Relaxed structures from a DFT study of Br on O's site in HfO2 (P21/c)

They can include metastable forms and reference structures, such as a clean host or a free molecule. Learned potentials proposed many of the starting structures, and made any amorphous part.

A periodic cell (BrHf48O95, charge +3), relaxed in r2SCAN:
144
Lattice="-4.2421 10.3633 -5.2226 4.2421 10.3633 5.2226 11.0983 -5.1817 -5.2226" pbc="T T T"
Hf 7.742 7.601 -8.959
O 6.162 6.461 -7.917
O 6.546 3.909 -7.681
O 6.683 9.102 -7.73
Br 9.109 5.033 -7.37
O 3.347 6.949 -7.006
O 8.465 1.872 -6.905
O 8.506 6.883 -6.899
Hf -0.007 7.989 -6.762
Hf 5.046 8.058 -6.767
Hf 5.014 2.765 -6.739
Hf 2.228 10.597 -6.358
Hf 7.313 0.215 -6.287
Hf 2.192 5.406 -6.324
Hf 7.313 10.575 -6.304
Hf 6.87 5.424 -6.219
O 9.068 -0.813 -6.066
O 3.947 9.564 -6.066
O 3.955 4.369 -6.045
O -1.202 9.468 -5.991
O 9.042 9.486 -6.029
O 0.657 11.69 -5.367
O 10.853 -3.856 -5.311
O 10.909 1.264 -5.324
O 5.744 1.353 -5.33
O 0.621 6.532 -5.33
O 10.817 6.51 -5.341
O 5.582 6.597 -5.271
O 5.74 11.71 -5.346
O 10.841 11.696 -5.312
O 11.098 3.829 -5.175
O 1.162 9.045 -5.15
O 6.181 3.869 -5.074
O 6.241 9.033 -5.117
O 8.003 5.935 -4.525
O -2.093 11.363 -4.516
O 8.042 0.839 -4.383
O 2.887 6.01 -4.383
O 2.942 11.229 -4.423
O 8.038 11.201 -4.399
Hf -0.333 10.233 -4.251
Hf 9.77 -0.215 -4.135
Hf 4.572 4.951 -4.052
Hf 9.755 10.129 -4.127
Hf 4.67 10.158 -4.134
Hf 9.741 15.313 -4.13
Hf 9.804 5.048 -4.025
Hf 6.885 2.379 -3.698
Hf 11.993 2.358 -3.688
Hf 1.796 7.582 -3.723
Hf 6.869 7.562 -3.675
Hf 12.011 7.574 -3.685
Hf 6.851 12.735 -3.717
Hf 11.903 12.704 -3.685
Hf 1.825 12.766 -3.708
O 8.622 3.471 -3.516
O 8.579 13.776 -3.451
O 8.604 -1.733 -3.45
O 3.453 3.436 -3.411
O -1.619 8.599 -3.368
O 3.51 8.623 -3.446
O 8.612 8.585 -3.446
O -1.633 13.831 -3.366
O 3.517 13.836 -3.409
O 0.266 11.691 -2.756
O 5.313 1.257 -2.735
O 10.415 1.258 -2.732
O 0.208 6.416 -2.722
O 5.295 6.422 -2.696
O 10.422 6.444 -2.696
O 5.282 11.606 -2.72
O 10.424 11.597 -2.702
O 5.298 16.806 -2.725
O 5.803 -1.247 -2.521
O 0.69 3.918 -2.505
O 5.777 3.91 -2.486
O 10.921 3.947 -2.504
O 0.702 9.101 -2.538
O 5.809 9.078 -2.505
O 10.907 9.104 -2.496
O 0.719 14.334 -2.485
O 5.817 14.294 -2.505
O 2.518 1.676 -1.85
O 12.719 1.73 -1.803
O 7.623 1.767 -1.817
O 2.488 6.906 -1.8
O 7.636 6.872 -1.838
O 12.721 6.932 -1.781
O 2.518 12.102 -1.777
O 7.567 12.084 -1.805
O 2.509 17.282 -1.799
Hf -0.737 7.76 -1.555
Hf -0.886 2.802 -1.523
Hf 4.227 2.78 -1.534
Hf 9.352 2.815 -1.535
Hf 4.221 7.974 -1.513
Hf 9.333 8.001 -1.511
Hf -0.795 13.249 -1.501
Hf 4.246 13.178 -1.516
Hf 1.32 0.222 -1.088
Hf 1.398 5.339 -1.08
Hf 6.439 5.386 -1.078
Hf 11.569 5.403 -1.06
Hf 1.344 10.598 -1.112
Hf 6.414 10.562 -1.084
Hf 1.351 15.8 -1.072
O 3.07 4.278 -0.786
O 8.175 4.321 -0.832
O 13.293 4.329 -0.807
O 3.013 9.477 -0.81
O 8.153 9.496 -0.825
O 3.054 14.696 -0.8
O 4.86 6.509 -0.099
O 9.987 6.536 -0.107
O 4.843 11.686 -0.102
O 0.262 3.825 0.105
O 5.371 3.837 0.123
O 10.476 3.854 0.097
O 5.336 9.025 0.11
O 10.48 9.051 0.101
O 0.271 14.219 0.118
O 5.369 14.203 0.099
O 0.261 19.387 0.162
O 2.084 6.035 0.823
O 12.28 6.035 0.838
O 7.184 6.057 0.803
O 2.01 11.188 0.818
O 7.177 11.232 0.784
O 2.073 16.447 0.867
Hf 3.813 4.97 1.112
Hf 8.911 4.98 1.078
Hf 3.768 10.14 1.094
Hf 8.893 10.156 1.08
Hf 3.803 15.308 1.066
Hf 6.004 7.561 1.526
Hf 11.1 7.568 1.518
Hf 5.979 12.706 1.516
O 2.584 8.637 1.8
O 7.718 8.655 1.804
O 2.63 13.802 1.785
O 4.431 6.453 2.519
O 4.409 11.615 2.51
O 4.906 9.108 2.73
Hf 3.35 7.986 3.701

A periodic cell (BrHf48O95, charge +1), relaxed in r2SCAN:
144
Lattice="-4.2421 10.3633 -5.2226 4.2421 10.3633 5.2226 11.0983 -5.1817 -5.2226" pbc="T T T"
Hf 7.721 7.628 -9.014
O 6.233 6.39 -7.951
O 6.658 9.151 -7.771
O 6.601 3.84 -7.702
O 8.463 1.75 -6.988
O 3.377 6.902 -7.014
Hf 5.1 7.967 -6.755
Hf 0.005 8.014 -6.742
Br 8.271 7.288 -6.398
Hf 7.3 0.198 -6.313
Hf 2.196 5.391 -6.315
Hf 2.197 10.556 -6.301
Hf 7.357 10.599 -6.329
Hf 7.108 5.098 -6.191
O 3.927 9.482 -6.054
O 9.248 9.711 -6.13
O 9.046 -0.844 -6.048
O 3.926 4.312 -6.037
O 8.986 4.361 -6.036
O -1.187 9.529 -6.012
O 10.85 -3.815 -5.337
O 5.724 1.297 -5.334
O 10.842 1.346 -5.331
O 0.634 6.534 -5.336
O 5.669 6.454 -5.309
O 10.903 6.575 -5.322
O 0.632 11.694 -5.322
O 5.753 11.685 -5.345
O 10.895 11.752 -5.306
O 6.142 3.74 -5.06
O 1.118 9.039 -5.104
O 6.229 9.011 -5.125
O 8.006 0.803 -4.375
O 2.893 6.015 -4.376
O 2.942 11.191 -4.401
O 8.035 11.187 -4.395
O -2.195 11.252 -4.329
O 7.873 5.786 -4.159
Hf 9.76 -0.197 -4.135
Hf 4.601 4.962 -4.084
Hf 9.726 4.955 -4.094
Hf 4.678 10.119 -4.146
Hf -0.459 10.174 -4.119
Hf 9.779 10.159 -4.149
Hf 9.749 15.319 -4.13
Hf 11.982 2.399 -3.703
Hf 6.867 7.516 -3.689
Hf 1.754 7.572 -3.695
Hf 12.004 7.553 -3.681
Hf 1.819 12.733 -3.744
Hf 6.841 12.727 -3.721
Hf 11.989 12.743 -3.683
Hf 6.868 2.322 -3.649
O 8.642 3.341 -3.454
O 8.628 8.575 -3.499
O 3.539 13.779 -3.466
O 8.628 -1.77 -3.443
O 3.472 3.426 -3.406
O 3.493 8.616 -3.434
O -1.641 8.66 -3.403
O -1.564 13.793 -3.394
O 8.58 13.78 -3.446
O 5.289 1.233 -2.704
O 10.428 1.264 -2.718
O 5.271 6.427 -2.695
O 10.403 6.432 -2.723
O 0.18 6.465 -2.714
O 5.279 11.598 -2.728
O 10.404 11.595 -2.718
O 0.201 11.679 -2.711
O 5.304 16.801 -2.722
O 0.842 14.396 -2.551
O 5.813 -1.263 -2.505
O 0.69 3.948 -2.504
O 5.786 3.912 -2.486
O 10.899 3.939 -2.507
O 0.673 9.143 -2.499
O 5.801 9.087 -2.511
O 10.912 9.099 -2.515
O 5.807 14.287 -2.506
O 2.479 1.739 -1.762
O 7.6 1.731 -1.756
O 12.696 1.805 -1.774
O 2.483 6.94 -1.779
O 12.718 6.927 -1.789
O 2.47 12.147 -1.777
O 7.554 12.076 -1.808
O 2.516 17.34 -1.793
O 7.569 6.974 -1.748
Hf -0.893 2.821 -1.544
Hf 4.217 2.802 -1.504
Hf 9.344 2.794 -1.521
Hf -0.9 8.003 -1.519
Hf 4.223 7.984 -1.521
Hf 9.329 7.985 -1.534
Hf 9.249 13.083 -1.528
Hf 4.232 13.175 -1.523
Hf -0.524 13.328 -1.523
Hf 1.318 0.217 -1.069
Hf 1.324 5.422 -1.093
Hf 6.443 5.393 -1.092
Hf 11.548 5.399 -1.091
Hf 1.342 10.583 -1.069
Hf 6.41 10.551 -1.088
Hf 1.397 15.858 -1.069
O 8.183 4.346 -0.851
O 3.049 4.34 -0.811
O 13.295 4.356 -0.829
O 3.065 9.524 -0.824
O 8.172 9.525 -0.846
O 3.099 14.736 -0.835
O 4.863 6.519 -0.101
O 9.977 6.517 -0.117
O 4.857 11.698 -0.111
O 5.361 3.842 0.101
O 10.475 3.841 0.098
O 0.257 3.866 0.085
O 0.215 9.047 0.102
O 5.362 9.024 0.11
O 10.471 9.011 0.099
O 5.375 14.2 0.11
O 0.371 14.266 0.118
O 0.249 19.426 0.141
O 2.046 6.039 0.834
O 7.164 6.021 0.834
O 12.276 6.025 0.821
O 2.07 11.209 0.839
O 7.166 11.216 0.814
O 2.106 16.443 0.832
Hf 3.788 4.994 1.076
Hf 8.908 4.977 1.078
Hf 8.896 10.143 1.075
Hf 3.794 10.152 1.097
Hf 3.817 15.338 1.088
Hf 6.009 7.564 1.517
Hf 11.118 7.554 1.519
Hf 5.995 12.726 1.53
O 2.625 8.629 1.784
O 7.739 8.634 1.788
O 2.636 13.815 1.779
O 4.432 6.473 2.513
O 4.427 11.624 2.506
O 4.933 9.127 2.734
Hf 3.358 8.005 3.703

A periodic cell (BrHf48O95, net moment 1 μB), relaxed in r2SCAN:
144
Lattice="-4.2421 10.3633 -5.2226 4.2421 10.3633 5.2226 11.0983 -5.1817 -5.2226" pbc="T T T"
Hf 7.783 7.558 -8.954
O 6.206 6.451 -7.936
O 6.675 3.935 -7.723
O 6.601 9.163 -7.745
O 8.47 1.747 -7.012
O 3.357 6.925 -7.011
O 8.531 6.949 -7.017
Hf -0.012 7.974 -6.762
Hf 5.091 8.003 -6.763
Hf 5.091 2.832 -6.738
Br 9.208 9.882 -6.66
Hf 7.312 0.23 -6.289
Hf 2.193 5.405 -6.306
Hf 7.317 5.412 -6.313
Hf 2.199 10.584 -6.322
Hf 6.933 10.817 -6.28
O 9.043 -0.845 -6.05
O 9.054 4.338 -6.065
O -1.186 9.503 -6.071
O 3.941 9.533 -6.053
O 3.924 4.341 -6.041
O 10.913 6.438 -5.351
O 0.615 11.691 -5.352
O 10.861 -3.823 -5.323
O 10.858 1.326 -5.336
O 5.728 1.357 -5.331
O 0.614 6.501 -5.334
O 5.742 6.536 -5.338
O 10.858 11.746 -5.294
O 5.456 11.794 -5.187
O 6.238 3.871 -5.122
O 1.116 8.994 -5.131
O 6.216 9.06 -5.121
O 8.027 0.858 -4.399
O 2.922 6.023 -4.39
O 8.06 6.072 -4.43
O -2.223 11.122 -4.376
O 2.87 11.143 -4.372
O 7.98 11.242 -4.441
Hf -0.451 10.099 -4.183
Hf 9.766 -0.222 -4.146
Hf 4.66 4.97 -4.133
Hf 9.769 4.963 -4.141
Hf 4.638 10.135 -4.096
Hf 9.786 10.226 -4.054
Hf 9.774 15.353 -4.132
Hf 6.865 2.385 -3.693
Hf 11.994 2.385 -3.692
Hf 1.756 7.543 -3.691
Hf 12.004 7.55 -3.706
Hf 6.871 7.583 -3.722
Hf 1.81 12.737 -3.744
Hf 6.851 12.774 -3.671
Hf 11.995 12.761 -3.702
O -1.455 13.566 -3.67
O -1.592 8.581 -3.456
O 8.606 8.677 -3.504
O 8.576 -1.735 -3.446
O 3.498 3.434 -3.443
O 8.566 3.491 -3.44
O 3.477 8.598 -3.416
O 3.522 13.783 -3.448
O 8.603 13.825 -3.433
O 10.28 1.319 -2.776
O 10.408 6.477 -2.751
O 0.266 11.519 -2.766
O 5.285 1.258 -2.73
O 0.185 6.419 -2.718
O 5.305 6.445 -2.73
O 5.296 11.607 -2.658
O 10.399 11.642 -2.702
O 5.298 16.802 -2.726
O 5.795 -1.249 -2.509
O 0.684 3.926 -2.5
O 5.792 3.94 -2.512
O 10.893 3.985 -2.533
O 0.692 9.069 -2.502
O 5.8 9.102 -2.494
O 10.908 9.144 -2.503
O 0.745 14.234 -2.522
O 5.79 14.296 -2.486
O 2.481 1.755 -1.764
O 7.576 1.762 -1.785
O 2.481 6.933 -1.761
O 7.613 6.945 -1.821
O 12.705 6.954 -1.788
O 2.481 12.101 -1.778
O 7.612 12.111 -1.788
O 2.498 17.265 -1.781
O 12.57 1.962 -1.743
Hf -0.697 12.886 -1.634
Hf -0.887 2.811 -1.523
Hf 4.224 2.808 -1.522
Hf 9.328 2.858 -1.528
Hf -0.882 7.971 -1.52
Hf 4.243 7.957 -1.523
Hf 9.342 8 -1.542
Hf 4.219 13.159 -1.507
Hf 1.317 0.208 -1.083
Hf 1.332 5.39 -1.082
Hf 6.446 5.41 -1.1
Hf 11.55 5.414 -1.093
Hf 1.404 10.496 -1.084
Hf 6.436 10.581 -1.079
Hf 1.317 15.752 -1.085
O 3.095 4.382 -0.864
O 8.178 4.383 -0.822
O 13.319 4.415 -0.841
O 3.115 9.505 -0.819
O 8.18 9.526 -0.843
O 3.041 14.685 -0.823
O 4.867 6.502 -0.106
O 9.975 6.545 -0.125
O 4.861 11.698 -0.082
O 0.265 3.845 0.104
O 5.396 3.843 0.084
O 10.497 3.901 0.12
O 0.26 9.009 0.101
O 5.385 9.016 0.116
O 10.471 9.04 0.102
O 0.179 14.169 0.112
O 5.354 14.202 0.114
O 0.237 19.405 0.112
O 7.173 6.042 0.816
O 12.285 6.051 0.823
O 2.078 11.191 0.837
O 7.163 11.211 0.831
O 2.033 16.372 0.828
O 2.042 5.982 0.876
Hf 3.799 4.93 1.079
Hf 8.904 4.976 1.084
Hf 3.824 10.145 1.107
Hf 8.898 10.15 1.085
Hf 3.784 15.328 1.086
Hf 6.001 7.546 1.531
Hf 11.108 7.566 1.516
Hf 6.005 12.743 1.536
O 2.648 8.601 1.755
O 7.737 8.619 1.785
O 2.625 13.799 1.783
O 4.453 6.426 2.502
O 4.428 11.618 2.518
O 4.924 9.108 2.727
Hf 3.309 8.013 3.698
